Relaxed point defects in PbCa17O18 (P4/mmm)

Each is one defect in a periodic cell, named by the atoms that it adds and removes. Nearby atoms may have rearranged, and its site needn't be the most stable one. Unless it was free, the lattice is the bulk crystal's, which may come from another functional.

One O vacancy (Ca34O35Pb2, charge +2), loosely relaxed in r2SCAN:
71
Lattice="0 0 9.6499 10.2274 0 0 0 10.2274 0" pbc="T T T"
O 5.108 1.702 0.009
O 1.701 5.114 0.01
O 8.518 5.118 0.009
O 5.109 8.531 0.009
Pb 0.004 0.004 0.1
O 3.343 0.001 2.416
O 6.88 0.007 2.416
Ca 5.109 1.711 2.411
Ca 1.814 1.813 2.413
Ca 8.409 1.821 2.409
O 0.001 3.346 2.414
O 3.407 3.416 2.415
O 6.81 3.418 2.416
Ca 1.702 5.122 2.412
Ca 5.108 5.116 2.411
Ca 8.522 5.114 2.411
O 3.412 6.82 2.415
O 6.812 6.815 2.416
O 10.222 6.89 2.415
Ca 1.812 8.415 2.414
Ca 8.406 8.417 2.41
Ca 5.115 8.524 2.411
Pb 10.221 0.003 4.728
Ca 3.428 0.003 4.841
Ca 6.795 0.004 4.842
O 1.737 1.745 4.842
O 5.11 1.706 4.814
O 8.481 1.748 4.837
Ca 3.429 3.434 4.85
Ca 10.223 3.436 4.841
O 1.7 5.116 4.814
O 5.11 5.117 4.825
O 8.521 5.118 4.813
Ca 10.225 6.8 4.841
O 1.74 8.489 4.84
O 5.111 8.529 4.813
O 8.481 8.486 4.838
Ca 6.792 3.434 4.851
Ca 3.428 6.799 4.85
Ca 6.791 6.799 4.851
O 3.395 0.002 7.239
O 6.831 0.002 7.242
O 10.221 0.005 7.237
Ca 1.738 1.739 7.239
Ca 5.115 1.704 7.236
Ca 8.481 1.745 7.235
O 3.413 3.417 7.24
O 6.808 3.424 7.24
O 10.226 3.394 7.239
Ca 1.698 5.115 7.237
Ca 5.106 5.118 7.236
Ca 8.529 5.116 7.236
O 0 6.837 7.24
O 3.41 6.817 7.24
O 6.81 6.811 7.241
Ca 1.735 8.495 7.238
Ca 5.113 8.527 7.236
Ca 8.485 8.489 7.234
Ca 3.421 0.003 9.639
Ca 6.794 0.003 9.64
O 8.481 1.747 9.635
O 1.741 1.752 9.636
Ca 3.434 3.437 9.63
Ca 6.79 3.431 9.631
Ca 10.22 3.435 9.638
O 5.115 5.12 9.648
Ca 3.429 6.797 9.631
Ca 6.793 6.804 9.632
Ca 10.223 6.794 9.639
O 1.738 8.484 9.637
O 8.487 8.49 9.632

One O vacancy (Ca34O35Pb2, charge +1, atomic moments summing to 0.5 μB), relaxed in r2SCAN:
71
Lattice="0 0 9.6499 10.2274 0 0 0 10.2274 0" pbc="T T T"
O 5.11 1.703 0.008
O 1.772 1.779 0.002
O 8.448 1.78 0.004
O 1.697 5.117 0.008
O 5.11 5.117 -0.001
O 8.525 5.118 0.008
O 1.772 8.455 0.004
O 5.111 8.531 0.008
O 8.45 8.455 0.004
Pb 10.224 0.004 0.103
O 3.367 0.003 2.414
O 6.855 0.004 2.414
Ca 5.111 1.711 2.413
Ca 1.803 1.809 2.413
Ca 8.418 1.81 2.413
O 3.418 3.425 2.414
O 6.802 3.425 2.414
O 10.224 3.373 2.414
Ca 1.705 5.117 2.413
Ca 5.11 5.117 2.413
Ca 8.517 5.116 2.413
O 3.418 6.81 2.414
O 6.803 6.809 2.414
O 10.225 6.861 2.414
Ca 1.803 8.425 2.413
Ca 8.418 8.424 2.414
Ca 5.111 8.522 2.413
Pb 10.224 0.004 4.724
Ca 3.42 0.003 4.836
Ca 6.801 0.003 4.836
O 5.11 1.703 4.819
O 1.771 1.779 4.823
O 8.448 1.78 4.823
Ca 3.428 3.434 4.846
Ca 6.793 3.435 4.847
Ca 10.224 3.427 4.836
O 1.697 5.116 4.819
O 5.11 5.117 4.827
O 8.524 5.117 4.819
Ca 3.428 6.799 4.847
Ca 6.793 6.799 4.846
Ca 10.225 6.806 4.836
O 1.772 8.455 4.823
O 5.111 8.531 4.819
O 8.45 8.455 4.824
O 3.397 0.003 7.239
O 6.825 0.004 7.239
O 10.224 0.004 7.233
Ca 1.718 1.723 7.238
Ca 5.111 1.708 7.238
Ca 8.504 1.724 7.238
O 3.414 3.42 7.239
O 6.808 3.42 7.239
O 10.224 3.403 7.239
Ca 1.702 5.117 7.238
Ca 5.111 5.117 7.238
Ca 8.52 5.117 7.238
O 3.413 6.814 7.239
O 6.808 6.814 7.239
O 10.225 6.831 7.239
Ca 1.717 8.511 7.238
Ca 5.111 8.526 7.238
Ca 8.504 8.51 7.238
Ca 3.421 0.003 9.641
Ca 6.801 0.003 9.641
Ca 3.428 3.434 9.631
Ca 6.793 3.435 9.631
Ca 10.224 3.427 9.641
Ca 3.428 6.799 9.631
Ca 6.793 6.8 9.631
Ca 10.225 6.807 9.641

One Ca vacancy (Ca33O36Pb2, charge -2), loosely relaxed in r2SCAN:
71
Lattice="0 0 9.6499 10.2274 0 0 0 10.2274 0" pbc="T T T"
Ca 6.812 0.001 0.015
O 5.11 1.7 0.003
O 8.43 1.808 0.002
Ca 6.794 3.433 0.014
O 1.696 5.115 0.002
Ca 3.429 6.797 0.014
Ca 10.225 6.815 0.015
O 1.803 8.434 0.001
Ca 3.39 0.039 0.064
Pb 0.08 0.083 0.075
Ca 0.036 3.395 0.068
Ca 3.401 3.405 0.069
O 6.819 0.008 2.412
Ca 5.029 1.711 2.412
Ca 8.547 1.729 2.412
O 6.803 3.413 2.412
O 3.544 3.548 2.414
O 10.091 3.527 2.415
Ca 1.706 5.033 2.412
Ca 5.13 5.133 2.411
Ca 8.502 5.127 2.411
O 0.003 6.823 2.413
O 3.411 6.805 2.413
O 6.802 6.806 2.412
Ca 5.122 8.505 2.411
Ca 8.477 8.481 2.411
Ca 1.727 8.55 2.41
O 3.524 10.096 2.411
O 10.073 10.073 2.404
Pb 0.083 0.087 4.747
Ca 3.391 0.041 4.758
Ca 6.812 0.001 4.81
O 5.111 1.7 4.821
O 8.43 1.808 4.823
Ca 0.036 3.397 4.762
Ca 3.401 3.405 4.761
Ca 6.794 3.433 4.811
O 1.696 5.115 4.821
O 5.122 5.126 4.841
O 8.519 5.128 4.84
Ca 3.429 6.798 4.811
Ca 6.797 6.801 4.845
Ca 10.225 6.816 4.81
O 1.803 8.434 4.822
O 8.422 8.427 4.839
O 5.124 8.524 4.84
O 1.804 1.81 4.979
O 6.826 0.013 7.237
Ca 1.727 1.731 7.235
Ca 5.092 1.712 7.236
Ca 8.519 1.728 7.236
O 3.442 3.445 7.239
O 6.806 3.413 7.237
O 10.207 3.421 7.239
Ca 1.709 5.096 7.237
Ca 5.102 5.105 7.236
Ca 8.531 5.103 7.236
O 0.01 6.83 7.237
O 3.409 6.81 7.238
O 6.807 6.812 7.237
Ca 1.724 8.522 7.235
Ca 5.1 8.534 7.236
Ca 8.521 8.523 7.235
O 3.417 10.211 7.236
O 10.212 10.215 7.228
O 1.805 1.809 9.493
O 5.123 5.126 9.632
O 8.519 5.128 9.633
Ca 6.798 6.802 9.628
O 8.423 8.427 9.633
O 5.124 8.524 9.633

One Pb vacancy (Ca34O36Pb, charge -2), relaxed in r2SCAN:
71
Lattice="0 0 9.6499 10.2274 0 0 0 10.2274 0" pbc="T T T"
O 8.378 1.852 0
O 1.848 8.383 -0.001
O 8.379 8.381 0
Ca 1.674 1.679 2.327
Ca 8.553 1.678 2.326
Ca 1.673 8.558 2.326
Ca 8.554 8.557 2.327
O 0 0.005 2.391
O 3.401 0.003 2.409
O 6.826 0.003 2.409
Ca 5.114 1.708 2.394
O 0 3.407 2.409
O 3.428 3.43 2.418
O 6.799 3.43 2.418
Ca 1.708 5.117 2.394
Ca 5.113 5.117 2.421
Ca 8.52 5.116 2.394
O 0 6.828 2.409
O 3.428 6.803 2.417
O 6.801 6.804 2.417
Ca 5.113 8.524 2.394
Pb 0 0.003 4.824
Ca 3.403 0.001 4.822
Ca 6.825 0.002 4.822
O 5.113 1.694 4.823
O 1.798 1.8 4.823
O 8.43 1.801 4.827
Ca 0 3.406 4.823
Ca 3.418 3.42 4.822
Ca 6.81 3.419 4.822
O 1.693 5.116 4.823
O 5.114 5.116 4.823
O 8.534 5.117 4.823
Ca 0.001 6.826 4.822
Ca 3.417 6.813 4.821
Ca 6.811 6.813 4.822
O 1.798 8.432 4.825
O 8.43 8.431 4.826
O 5.114 8.538 4.823
O 3.402 0.003 7.235
O 6.825 0.002 7.234
O -0.001 3.405 7.235
O 3.428 3.429 7.227
O 6.8 3.429 7.227
Ca 5.114 5.116 7.224
O 0 6.827 7.234
O 3.428 6.802 7.226
O 6.801 6.803 7.227
O 0.001 0.002 7.254
Ca 1.674 1.677 7.322
Ca 5.114 1.709 7.252
Ca 8.553 1.676 7.321
Ca 1.707 5.116 7.252
Ca 8.521 5.115 7.252
Ca 5.113 8.523 7.252
Ca 1.673 8.556 7.321
Ca 8.554 8.556 7.32
Ca 3.341 0.003 9.647
Ca 6.889 0.003 9.646
O 5.114 1.697 9.648
O 1.85 1.853 9.649
Ca 0 3.342 9.647
Ca 3.432 3.435 9.647
Ca 6.796 3.435 9.647
O 1.694 5.116 9.648
O 5.114 5.118 9.648
O 8.534 5.117 9.648
Ca 3.43 6.8 9.647
Ca 6.797 6.799 9.647
Ca 0.001 6.893 9.646
O 5.115 8.536 9.648

One interstitial O atom (Ca34O37Pb2, charge -2), loosely relaxed in r2SCAN:
73
Lattice="0 0 9.6499 10.2274 0 0 0 10.2274 0" pbc="T T T"
Ca 6.789 0.001 0.016
Pb 10.226 -0.001 0.002
O 1.779 1.82 0.006
O 8.449 1.818 0.006
Ca 0.001 3.426 0.011
Ca 0.002 6.799 0.008
O 1.779 8.407 0.007
O 8.451 8.406 0.007
Ca 3.432 10.226 0.013
O 5.108 0.002 1.252
Ca 1.699 1.733 2.432
Ca 5.113 1.722 2.419
Ca 8.527 1.734 2.433
O 0.001 3.433 2.432
O 3.403 3.443 2.407
O 6.824 3.444 2.407
Ca 1.709 5.114 2.402
Ca 5.115 5.113 2.385
Ca 8.519 5.111 2.401
O -0.001 6.792 2.429
O 3.405 6.782 2.404
O 6.825 6.783 2.406
Ca 1.7 8.491 2.434
Ca 5.113 8.509 2.419
Ca 8.529 8.492 2.434
O 10.226 10.226 2.355
O 3.036 10.225 2.68
O 7.187 10.224 2.673
Pb 0 -0.001 4.798
O 5.114 1.71 4.818
Ca -0.001 3.432 4.845
Ca 3.426 3.43 4.808
Ca 6.803 3.431 4.809
O 1.696 5.111 4.812
O 5.114 5.114 4.807
O 8.532 5.113 4.81
Ca 0.002 6.791 4.842
Ca 3.424 6.795 4.806
Ca 6.802 6.795 4.807
O 5.115 8.516 4.819
Ca 6.829 0 4.856
O 1.762 1.842 4.883
O 8.465 1.839 4.88
O 1.761 8.385 4.883
O 8.467 8.384 4.883
Ca 3.399 10.226 4.858
O 0 -0.001 7.191
Ca 5.115 1.728 7.202
O 3.389 3.453 7.185
O 6.84 3.454 7.184
Ca 1.706 5.113 7.222
Ca 5.115 5.114 7.227
Ca 8.523 5.113 7.22
O 3.388 6.773 7.182
O 6.841 6.774 7.183
Ca 5.114 8.499 7.203
O 3.383 10.226 7.242
O 6.845 10.226 7.241
Ca 1.729 1.732 7.251
Ca 8.498 1.731 7.251
O 0 3.404 7.256
O 0.001 6.821 7.253
Ca 1.729 8.493 7.252
Ca 8.499 8.494 7.252
O 5.116 2.021 9.386
O 5.117 8.207 9.388
Ca 3.43 3.45 9.624
Ca 6.8 3.452 9.626
O 1.672 5.113 9.632
O 5.114 5.113 9.646
O 8.559 5.113 9.63
Ca 3.43 6.776 9.623
Ca 6.799 6.774 9.623

One interstitial Ca atom (Ca35O36Pb2, charge +2), loosely relaxed in r2SCAN:
73
Lattice="0 0 9.6499 10.2274 0 0 0 10.2274 0" pbc="T T T"
Ca 6.747 0.009 -0.001
O 1.874 1.83 0.01
Ca 0.032 3.438 0.005
Ca 3.47 3.461 0.007
O 1.711 5.124 0.022
O 5.147 5.124 0.009
O 8.561 5.126 0.007
Ca 0.034 6.81 0.006
Ca 3.47 6.787 0.009
O 1.873 8.42 0.008
Ca 1.707 0.012 1.141
O 6.836 0.01 2.385
O 10.217 0.018 2.425
Ca 5.134 1.733 2.42
Ca 8.505 1.74 2.418
O 0.004 3.436 2.436
O 6.834 3.421 2.396
Ca 1.727 5.124 2.421
Ca 5.152 5.124 2.419
Ca 8.528 5.126 2.41
O 0.006 6.817 2.437
O 6.832 6.83 2.397
Ca 5.133 8.514 2.421
Ca 8.505 8.508 2.418
O 3.426 0.009 2.466
O 3.458 3.471 2.451
O 3.456 6.777 2.45
Ca 1.755 2.055 2.689
Ca 1.76 8.195 2.689
Ca 3.447 0.01 4.846
Ca 6.804 0.009 4.796
Pb 10.226 0.013 4.818
O 5.137 1.72 4.809
O 8.455 1.793 4.795
Ca 6.818 3.461 4.795
O 1.712 5.123 4.834
O 5.154 5.124 4.836
O 8.54 5.126 4.837
Ca 6.817 6.791 4.796
O 5.134 8.528 4.809
O 8.455 8.455 4.795
O 1.823 1.862 4.906
Ca 3.487 3.483 4.892
Ca 10.213 3.474 4.887
Ca 3.485 6.761 4.895
Ca 10.215 6.775 4.888
O 1.826 8.385 4.905
Ca 8.446 1.795 7.143
Ca 8.446 8.451 7.142
O 3.435 0.01 7.184
O 6.825 0.01 7.229
O 10.138 0.011 7.196
Ca 5.162 1.775 7.168
O 6.818 3.447 7.217
O 6.816 6.8 7.217
Ca 5.16 8.473 7.168
Ca 1.741 1.763 7.259
O -0.001 3.402 7.265
O 3.443 3.439 7.261
Ca 1.724 5.122 7.263
Ca 5.143 5.123 7.255
Ca 8.521 5.124 7.259
O 0.001 6.845 7.265
O 3.44 6.807 7.262
Ca 1.74 8.485 7.258
Ca 3.763 0.011 9.357
Pb 9.749 0.009 9.374
O 5.162 1.731 9.621
O 8.382 1.776 9.583
Ca 6.81 3.463 9.646
Ca 6.809 6.788 9.645
O 5.159 8.517 9.622
O 8.384 8.47 9.583

One interstitial Pb atom (Ca34O36Pb3, charge +4), loosely relaxed in r2SCAN:
73
Lattice="0 0 9.6499 10.2274 0 0 0 10.2274 0" pbc="T T T"
O 8.395 1.783 0.033
Ca 0.025 3.448 0.01
Ca 3.487 3.464 0.003
Ca 6.802 3.465 0.008
O 1.719 5.115 0.029
O 5.149 5.115 0.009
O 8.557 5.115 0.011
Ca 0.025 6.782 0.01
Ca 3.489 6.766 0.004
Ca 6.803 6.766 0.008
O 8.396 8.448 0.035
Ca 6.702 0.002 0.056
Pb 1.386 0.001 1.054
O 3.28 0 2.347
O 6.798 0.002 2.411
Ca 5.139 1.75 2.417
Ca 8.472 1.767 2.438
O 0.019 3.409 2.437
O 6.833 3.412 2.425
Ca 1.732 5.114 2.41
Ca 5.153 5.115 2.423
Ca 8.54 5.116 2.411
O 0.02 6.821 2.439
O 6.832 6.818 2.425
Ca 5.14 8.481 2.417
Ca 8.472 8.463 2.437
O 3.474 3.467 2.467
O 3.474 6.763 2.467
Ca 1.809 2.082 2.711
Ca 1.809 8.148 2.712
O 10.096 0.003 2.772
Ca 6.781 0.002 4.802
Pb 10.193 0.002 4.84
O 5.109 1.704 4.81
O 8.544 1.691 4.824
Ca 6.805 3.46 4.794
O 1.716 5.115 4.831
O 5.143 5.115 4.844
O 8.531 5.115 4.843
Ca 6.805 6.77 4.795
O 5.109 8.526 4.81
O 8.545 8.54 4.823
Ca 3.437 0.001 4.865
O 1.67 1.686 4.89
Ca 3.492 3.484 4.9
Ca 10.209 3.479 4.88
Ca 3.491 6.745 4.899
Ca 10.209 6.751 4.881
O 1.671 8.544 4.89
O 0.029 0.002 6.914
Ca 8.413 1.871 7.116
Ca 8.411 8.359 7.113
O 3.451 0.001 7.197
Ca 1.772 1.771 7.241
Ca 5.154 1.759 7.194
O 3.439 3.422 7.238
O 6.813 3.436 7.207
O 3.438 6.808 7.237
O 6.812 6.794 7.207
Ca 1.771 8.458 7.241
Ca 5.155 8.472 7.194
O 6.907 0.002 7.277
O 10.223 3.385 7.262
Ca 1.723 5.114 7.277
Ca 5.143 5.115 7.256
Ca 8.521 5.115 7.272
O 10.223 6.845 7.263
Pb 9.508 0.001 9.044
Ca 3.76 0.002 9.408
O 5.164 1.729 9.64
O 1.901 1.827 9.601
O 1.901 8.401 9.6
O 5.163 8.502 9.64

One interstitial Pb atom (Ca34O36Pb3, charge +2), loosely relaxed in r2SCAN:
73
Lattice="0 0 9.6499 10.2274 0 0 0 10.2274 0" pbc="T T T"
Ca 6.736 0.01 0.034
Ca 0.021 3.447 0.001
Ca 3.481 3.473 0.003
Ca 6.807 3.47 0
O 1.712 5.122 0.022
O 5.152 5.125 0.005
O 8.551 5.124 0.011
Ca 0.023 6.798 0.001
Ca 3.479 6.774 0.005
Pb 1.616 0.014 1.135
O 6.813 0.01 2.392
O 9.964 0.003 2.39
Ca 5.145 1.74 2.438
Ca 8.472 1.763 2.417
O 0.006 3.439 2.439
O 6.833 3.44 2.404
O 3.482 3.494 2.448
Ca 1.729 5.124 2.405
Ca 5.163 5.123 2.42
Ca 8.533 5.123 2.414
O 0.006 6.804 2.441
O 3.477 6.756 2.448
O 6.831 6.808 2.402
Ca 5.141 8.509 2.438
Ca 8.471 8.481 2.416
O 3.557 0.013 2.568
Ca 1.8 2.135 2.756
Ca 1.792 8.118 2.755
Ca 6.806 0.009 4.795
Pb 10.226 0.014 4.774
O 5.156 1.738 4.831
O 8.464 1.788 4.8
Ca 6.824 3.467 4.797
O 1.721 5.124 4.824
O 5.167 5.126 4.842
O 8.545 5.126 4.841
Ca 6.822 6.786 4.795
O 5.153 8.513 4.831
O 8.468 8.464 4.8
Ca 3.463 0.012 4.871
O 1.843 1.885 4.93
Ca 3.511 3.5 4.911
Ca 10.213 3.48 4.893
Ca 3.507 6.751 4.91
Ca 10.214 6.767 4.893
O 1.839 8.367 4.929
O 10.141 0.008 7.119
Ca 8.441 1.812 7.126
Ca 8.441 8.434 7.123
O 3.441 0.009 7.188
Ca 1.743 1.766 7.237
Ca 5.172 1.784 7.171
O 6.822 3.45 7.217
O 6.821 6.797 7.216
Ca 1.741 8.48 7.24
Ca 5.169 8.463 7.17
O 6.833 0.009 7.252
O 3.456 3.449 7.259
O 10.219 3.41 7.255
Ca 1.727 5.121 7.267
Ca 5.152 5.124 7.259
Ca 8.522 5.123 7.265
O 3.452 6.798 7.259
O 10.22 6.835 7.256
Ca 3.826 0.01 9.338
Pb 9.665 0.007 9.28
O 5.17 1.749 9.63
O 8.369 1.791 9.586
O 1.832 1.917 9.57
Ca 6.805 6.779 9.647
O 1.833 8.333 9.576
O 5.167 8.5 9.631
O 8.37 8.454 9.585

One interstitial Pb atom (Ca34O36Pb3, charge +3, atomic moments summing to 0.9 μB), relaxed in r2SCAN:
73
Lattice="0 0 9.6499 10.2274 0 0 0 10.2274 0" pbc="T T T"
Ca 6.715 0.002 0.03
Ca 0.017 3.448 0
Ca 3.476 3.464 0
O 1.706 5.115 0.025
O 5.147 5.115 0.005
O 8.55 5.115 0.009
Ca 0.018 6.783 0.001
Ca 3.477 6.765 0.001
Pb 1.548 0 1.119
O 6.805 0.002 2.392
Ca 5.136 1.739 2.425
Ca 8.471 1.759 2.432
O 0.002 3.425 2.434
O 6.826 3.417 2.403
Ca 1.725 5.115 2.409
Ca 5.153 5.115 2.425
Ca 8.528 5.116 2.413
O 0.003 6.805 2.435
O 3.471 6.754 2.45
O 6.826 6.813 2.403
Ca 5.137 8.492 2.425
Ca 8.472 8.472 2.432
O 3.424 0 2.46
O 3.471 3.476 2.451
O 10.05 0.002 2.553
Ca 1.788 2.128 2.748
Ca 1.788 8.101 2.75
Ca 6.787 0.002 4.793
Pb 10.187 0.001 4.826
O 5.123 1.711 4.814
O 8.468 1.764 4.807
Ca 6.809 3.455 4.793
O 1.708 5.115 4.824
O 5.149 5.115 4.845
O 8.53 5.116 4.843
Ca 6.809 6.775 4.794
O 5.124 8.52 4.815
O 8.469 8.467 4.806
Ca 3.437 0.001 4.862
O 1.788 1.822 4.914
Ca 3.491 3.483 4.906
Ca 10.198 3.476 4.891
Ca 3.491 6.746 4.906
Ca 10.199 6.753 4.891
O 1.79 8.407 4.915
O 10.152 0.001 7.127
Ca 8.421 1.824 7.124
Ca 8.421 8.406 7.123
O 3.432 0.002 7.184
Ca 1.747 1.767 7.237
Ca 5.161 1.768 7.172
O 6.814 3.437 7.214
O 6.813 6.793 7.214
Ca 1.747 8.463 7.237
Ca 5.161 8.463 7.173
O 6.849 0.002 7.255
O 3.441 3.429 7.252
O 10.217 3.393 7.259
Ca 1.722 5.115 7.27
Ca 5.143 5.115 7.255
Ca 8.517 5.115 7.264
O 3.441 6.801 7.252
O 10.217 6.836 7.259
Pb 9.61 0.002 9.232
Ca 3.807 0.002 9.344
O 5.16 1.732 9.629
O 8.375 1.78 9.611
O 1.857 1.867 9.601
Ca 6.799 3.462 9.647
Ca 6.8 6.77 9.646
O 1.858 8.36 9.599
O 5.16 8.498 9.63
O 8.378 8.451 9.612

One interstitial Pb atom (Ca34O36Pb3, charge +1, atomic moments summing to 0.7 μB), loosely relaxed in r2SCAN:
73
Lattice="0 0 9.6499 10.2274 0 0 0 10.2274 0" pbc="T T T"
O 5.158 1.735 0.005
O 8.398 1.948 0.032
Ca 0.032 3.439 0.015
Ca 3.481 3.475 0.003
Ca 6.806 3.483 0.013
O 1.73 5.124 0.033
O 5.146 5.123 0.01
O 8.561 5.123 0.018
Ca 0.032 6.809 0.014
Ca 3.481 6.771 0.004
Ca 6.806 6.766 0.011
O 8.399 8.297 0.038
O 5.159 8.512 0.006
Ca 6.68 0.01 0.058
Pb 1.217 0.013 0.973
O 6.754 0.01 2.399
O 9.726 0.008 2.352
Ca 8.456 1.795 2.411
O 6.823 3.463 2.43
Ca 1.747 5.125 2.427
Ca 5.165 5.123 2.437
Ca 8.561 5.125 2.418
O 6.82 6.784 2.431
Ca 8.454 8.451 2.411
O 3.536 0.009 2.531
Ca 5.149 1.728 2.461
O 0.066 3.425 2.457
O 3.5 3.489 2.461
O 0.066 6.823 2.457
O 3.5 6.758 2.459
Ca 5.148 8.519 2.462
Ca 1.9 2.035 2.684
Ca 1.901 8.213 2.685
Pb 0.048 0.011 4.706
Ca 6.827 0.011 4.793
O 8.476 1.799 4.81
Ca 6.826 3.467 4.803
O 8.564 5.126 4.842
Ca 6.825 6.781 4.802
O 8.474 8.451 4.812
Ca 3.478 0.009 4.87
O 5.16 1.734 4.85
O 1.87 1.87 4.904
Ca 0.028 3.465 4.863
Ca 3.507 3.489 4.914
O 1.739 5.124 4.852
O 5.172 5.123 4.856
Ca 0.028 6.785 4.863
Ca 3.506 6.758 4.914
O 1.871 8.378 4.904
O 5.161 8.514 4.851
O 0.152 0.012 6.983
Ca 8.438 1.864 7.088
Ca 8.433 8.384 7.085
O 6.814 0.011 7.204
Ca 5.156 1.745 7.216
Ca 1.765 1.753 7.25
O 0.002 3.414 7.242
O 6.827 3.454 7.22
O 0 6.837 7.242
O 6.825 6.794 7.22
Ca 5.155 8.502 7.216
O 3.473 0.01 7.26
O 3.469 3.453 7.258
Ca 1.734 5.125 7.281
Ca 5.156 5.123 7.259
Ca 8.55 5.123 7.269
O 3.469 6.795 7.258
Ca 1.764 8.494 7.251
Pb 9.376 0.008 9.007
Ca 3.716 0.009 9.532
O 1.865 1.958 9.597
O 1.867 8.291 9.599

O in place of one Ca atom (Ca33O37Pb2, charge -2), loosely relaxed in r2SCAN:
72
Lattice="0 0 9.6499 10.2274 0 0 0 10.2274 0" pbc="T T T"
Ca 6.796 0.011 0.02
Ca 3.359 0.076 0.024
O 5.085 1.718 0.003
Ca 6.782 3.448 0.004
O 1.68 5.141 -0.001
Ca 3.421 6.814 0.014
Ca 10.215 6.836 0.014
O 1.805 8.462 0.005
Pb 0.071 0.118 0.098
Ca 0.02 3.413 0.07
Ca 3.382 3.433 0.071
O 3.761 9.986 2.339
O 6.793 0.009 2.412
Ca 8.524 1.741 2.409
Ca 5.033 1.771 2.408
O 6.783 3.421 2.411
O 10.086 3.541 2.416
O 3.536 3.592 2.411
Ca 1.7 5.055 2.408
Ca 5.122 5.14 2.41
Ca 8.502 5.133 2.407
O 3.419 6.827 2.413
O 6.812 6.781 2.411
O 10.225 6.849 2.415
Ca 5.221 8.411 2.408
Ca 8.459 8.475 2.411
Ca 1.696 8.563 2.413
O 9.958 10.095 2.417
O 2.513 0.526 2.602
Pb 0.092 0.126 4.72
Ca 6.809 0.013 4.806
Ca 3.362 0.071 4.763
O 5.084 1.712 4.806
O 8.419 1.823 4.82
Ca 0.018 3.425 4.77
Ca 3.371 3.421 4.757
Ca 6.781 3.445 4.819
O 1.683 5.145 4.816
O 5.115 5.135 4.839
O 8.505 5.142 4.838
Ca 3.428 6.809 4.81
Ca 10.214 6.837 4.819
O 1.808 8.443 4.822
O 8.406 8.434 4.84
O 5.12 8.534 4.834
Ca 6.795 6.803 4.864
O 1.751 1.878 5.04
O 3.402 0.004 7.235
O 6.804 0.031 7.236
O 10.197 0.004 7.243
Ca 5.08 1.74 7.23
Ca 8.505 1.741 7.231
O 6.79 3.431 7.236
O 10.184 3.449 7.249
O 3.434 3.467 7.241
Ca 1.7 5.115 7.231
Ca 5.084 5.121 7.232
Ca 8.526 5.116 7.235
O 3.4 6.83 7.238
O 6.8 6.821 7.236
O 10.226 6.85 7.241
Ca 1.707 8.534 7.233
Ca 5.096 8.543 7.232
Ca 8.512 8.549 7.231
Ca 1.695 1.761 7.253
O 1.783 1.855 9.48
O 8.413 1.819 9.645
O 5.117 5.143 9.628
O 8.509 5.142 9.63
Ca 6.801 6.805 9.606
O 8.413 8.442 9.628
O 5.122 8.526 9.628

O in place of one Ca atom (Ca33O37Pb2, charge -4), relaxed in r2SCAN:
72
Lattice="0 0 9.6499 10.2274 0 0 0 10.2274 0" pbc="T T T"
Ca 6.942 0.006 0.041
O 8.429 1.88 0.028
Ca 6.72 3.421 0.049
Ca 10.055 3.62 0.002
O 5.104 5.104 0.006
O 8.444 5.213 0.022
Ca 0.013 6.944 0.047
O 1.882 8.402 0.027
O 8.414 8.418 0.006
O 5.249 1.637 0.076
Ca 3.409 6.706 0.05
Ca 3.625 10.032 0.118
Ca 3.217 3.205 0.151
Pb 0.537 0.611 0.3
O 1.286 2.566 1.141
Ca 5.058 1.704 2.435
Ca 8.579 1.803 2.442
O 6.768 3.434 2.45
Ca 1.596 4.617 2.353
Ca 5.109 5.14 2.422
O 3.457 6.814 2.428
O 10.182 6.852 2.423
Ca 1.74 8.477 2.401
Ca 8.493 8.521 2.397
O 3.563 10.042 2.414
O 10.113 10.069 2.433
O 6.846 0.017 2.456
O 3.641 3.526 2.492
Ca 8.41 5.224 2.458
O 6.783 6.84 2.454
Ca 5.169 8.473 2.454
O 9.804 3.66 2.721
Ca 3.396 0.018 4.719
Pb 0.082 0.082 4.735
Ca 3.407 3.407 4.777
O 1.674 5.1 4.841
Ca 0.001 6.814 4.804
Ca 3.397 6.773 4.802
O 1.777 8.411 4.801
O 5.153 8.489 4.811
Ca 6.812 0.011 4.857
O 5.115 1.697 4.855
O 1.793 1.823 4.881
O 8.396 1.801 4.894
Ca 6.764 3.427 4.859
Ca 10.177 3.44 4.856
O 5.119 5.138 4.866
O 8.462 5.177 4.934
Ca 6.794 6.818 4.874
O 8.426 8.441 4.86
O 3.533 10.024 6.971
Ca 1.633 1.759 7.089
O 10.197 0.041 7.249
O 3.395 3.495 7.169
O 3.414 6.793 7.246
O 0.003 6.856 7.249
Ca 5.137 8.481 7.208
O 6.829 0.005 7.271
Ca 4.92 1.646 7.339
Ca 8.477 1.716 7.295
O 6.774 3.422 7.278
O 10.172 3.453 7.278
Ca 1.708 5.141 7.255
Ca 5.069 5.078 7.271
Ca 8.477 5.165 7.258
O 6.807 6.8 7.251
Ca 1.749 8.597 7.287
Ca 8.573 8.572 7.292
O 2.54 1.349 8.905
O 1.636 5.202 9.61
Ca 6.793 6.81 9.645
O 5.218 8.448 9.63
